Relaxed surfaces of SmCoSi2 (Cmcm)

Miller indices refer to the conventional cell with roughly a = 4.1 Å, b = 16.3 Å, c = 4.0 Å. A slab's termination, or an adsorbate's site, needn't be the most stable one. Unless it was free, the lattice is the bulk crystal's, which may come from another functional.

A (110) slab (4 Co, 8 Si and 4 Sm atoms), relaxed in RPBE:
16
Lattice="4.0585 0 0 0 8.4644 0 0 0 22.6259" pbc="T T F"
Sm 1.015 6.643 7.962
Si 3.044 4.412 8.278
Co 1.015 3.451 8.655
Si 1.015 1.183 8.913
Si 3.044 8.343 9.479
Co 3.044 6.118 9.954
Si 1.015 4.981 10.425
Sm 3.044 2.694 10.844
Sm 1.015 7.795 11.782
Si 3.044 5.509 12.201
Co 1.015 4.371 12.672
Si 1.015 2.146 13.147
Si 3.044 0.842 13.713
Co 3.044 7.038 13.971
Si 1.015 6.078 14.348
Sm 3.044 3.847 14.664

A (110) slab with H added as an adsorbate (8 Co, 1 H, 16 Si and 8 Sm atoms), relaxed in RPBE with the first 16 atoms held:
33
Lattice="8.117 0 0 0 8.4644 0 0 0 22.6259" pbc="T T F"
Sm 1.015 6.643 6.712
Sm 5.073 6.643 6.712
Si 3.044 4.412 7.028
Si 7.102 4.412 7.028
Co 1.015 3.451 7.405
Co 5.073 3.451 7.405
Si 1.015 1.183 7.663
Si 5.073 1.183 7.663
Si 3.044 8.343 8.229
Si 7.102 8.343 8.229
Co 3.044 6.118 8.704
Co 7.102 6.118 8.704
Si 1.015 4.981 9.175
Si 5.073 4.981 9.175
Sm 3.044 2.694 9.594
Sm 7.102 2.694 9.594
Sm 1.014 7.796 10.511
Sm 5.072 7.8 10.508
Si 3.046 5.513 10.954
Si 7.093 5.52 10.965
Co 1.029 4.372 11.427
Co 5.061 4.358 11.413
Si 1.025 2.131 11.876
Si 5.065 2.125 11.881
Si 3.045 0.805 12.48
Si 7.106 0.856 12.452
Co 7.091 7.078 12.747
Co 3.036 7.001 12.792
Si 0.945 6.069 13.017
Si 5.113 6.073 13.022
Sm 3.048 3.825 13.394
Sm 7.098 3.817 13.396
H 2.483 6.143 14.032

A (110) slab with H added as an adsorbate (8 Co, 1 H, 16 Si and 8 Sm atoms), relaxed in RPBE with the first 16 atoms held:
33
Lattice="8.117 0 0 0 8.4644 0 0 0 22.6259" pbc="T T F"
Sm 1.015 6.643 6.712
Sm 5.073 6.643 6.712
Si 3.044 4.412 7.028
Si 7.102 4.412 7.028
Co 1.015 3.451 7.405
Co 5.073 3.451 7.405
Si 1.015 1.183 7.663
Si 5.073 1.183 7.663
Si 3.044 8.343 8.229
Si 7.102 8.343 8.229
Co 3.044 6.118 8.704
Co 7.102 6.118 8.704
Si 1.015 4.981 9.175
Si 5.073 4.981 9.175
Sm 3.044 2.694 9.594
Sm 7.102 2.694 9.594
Sm 5.073 7.802 10.524
Sm 1.015 7.787 10.552
Si 3.056 5.496 10.939
Si 7.09 5.496 10.939
Co 1.015 4.406 11.428
Co 5.073 4.389 11.442
Si 1.015 2.162 11.907
Si 5.073 2.155 11.921
Si 3.053 0.823 12.443
Si 7.093 0.823 12.443
Co 3.015 7.005 12.715
Co 7.131 7.005 12.715
Si 5.073 6.102 13.092
Si 1.015 6.072 13.252
Sm 2.995 3.861 13.463
Sm 7.152 3.861 13.463
H 1.015 4.858 14.467

A (110) slab with H added as an adsorbate (8 Co, 1 H, 16 Si and 8 Sm atoms), relaxed in RPBE with the first 16 atoms held:
33
Lattice="8.117 0 0 0 8.4644 0 0 0 22.6259" pbc="T T F"
Sm 1.015 6.643 6.712
Sm 5.073 6.643 6.712
Si 3.044 4.412 7.028
Si 7.102 4.412 7.028
Co 1.015 3.451 7.405
Co 5.073 3.451 7.405
Si 1.015 1.183 7.663
Si 5.073 1.183 7.663
Si 3.044 8.343 8.229
Si 7.102 8.343 8.229
Co 3.044 6.118 8.704
Co 7.102 6.118 8.704
Si 1.015 4.981 9.175
Si 5.073 4.981 9.175
Sm 3.044 2.694 9.594
Sm 7.102 2.694 9.594
Sm 0.993 7.807 10.518
Sm 5.066 7.814 10.489
Si 3.118 5.487 10.921
Si 7.156 5.484 10.941
Co 5.134 4.407 11.434
Co 1.104 4.466 11.495
Si 5.012 2.143 11.887
Si 0.959 2.211 11.985
Si 2.938 0.786 12.448
Si 7.021 0.816 12.425
Co 2.697 6.951 12.641
Co 6.806 7.004 12.661
Si 4.77 6.158 13.062
Si 0.686 6.077 13.166
Sm 3.088 3.801 13.596
Sm 6.804 3.823 13.607
H 4.945 3.632 14.884

A (110) slab (8 Co, 16 Si and 8 Sm atoms), relaxed in RPBE with the first 16 atoms held:
32
Lattice="8.117 0 0 0 8.4644 0 0 0 22.6259" pbc="T T F"
Sm 1.015 6.643 6.712
Sm 5.073 6.643 6.712
Si 3.044 4.412 7.028
Si 7.102 4.412 7.028
Co 1.015 3.451 7.405
Co 5.073 3.451 7.405
Si 1.015 1.183 7.663
Si 5.073 1.183 7.663
Si 3.044 8.343 8.229
Si 7.102 8.343 8.229
Co 3.044 6.118 8.704
Co 7.102 6.118 8.704
Si 1.015 4.981 9.175
Si 5.073 4.981 9.175
Sm 3.044 2.694 9.594
Sm 7.102 2.694 9.594
Sm 1.005 7.806 10.517
Sm 5.065 7.806 10.517
Si 3.091 5.497 10.922
Si 7.148 5.498 10.925
Co 1.064 4.408 11.465
Co 5.121 4.404 11.462
Si 0.962 2.156 11.921
Si 5.02 2.154 11.919
Si 2.973 0.809 12.479
Si 7.031 0.813 12.477
Co 2.796 7.001 12.658
Co 6.858 7.007 12.661
Si 0.775 6.121 13.146
Si 4.837 6.12 13.14
Sm 2.951 3.859 13.439
Sm 7.007 3.858 13.44

A (110) slab with N added as an adsorbate (8 Co, 1 N, 16 Si and 8 Sm atoms), relaxed in RPBE with the first 16 atoms held:
33
Lattice="8.117 0 0 0 8.4644 0 0 0 22.6259" pbc="T T F"
Sm 1.015 6.643 6.712
Sm 5.073 6.643 6.712
Si 3.044 4.412 7.028
Si 7.102 4.412 7.028
Co 1.015 3.451 7.405
Co 5.073 3.451 7.405
Si 1.015 1.183 7.663
Si 5.073 1.183 7.663
Si 3.044 8.343 8.229
Si 7.102 8.343 8.229
Co 3.044 6.118 8.704
Co 7.102 6.118 8.704
Si 1.015 4.981 9.175
Si 5.073 4.981 9.175
Sm 3.044 2.694 9.594
Sm 7.102 2.694 9.594
Sm 5.073 7.823 10.509
Sm 1.015 7.787 10.574
Si 3.102 5.485 10.943
Si 7.044 5.485 10.943
Co 5.073 4.31 11.368
Co 1.015 4.517 11.446
Si 1.015 2.196 11.859
Si 5.073 2.132 11.971
Si 3.043 0.816 12.468
Si 7.103 0.816 12.468
Co 2.979 6.972 12.679
Co 7.167 6.972 12.679
Si 5.073 6.053 12.977
Sm 2.941 3.886 13.604
Sm 7.205 3.886 13.604
Si 1.015 6.211 13.578
N 1.015 4.726 14.481
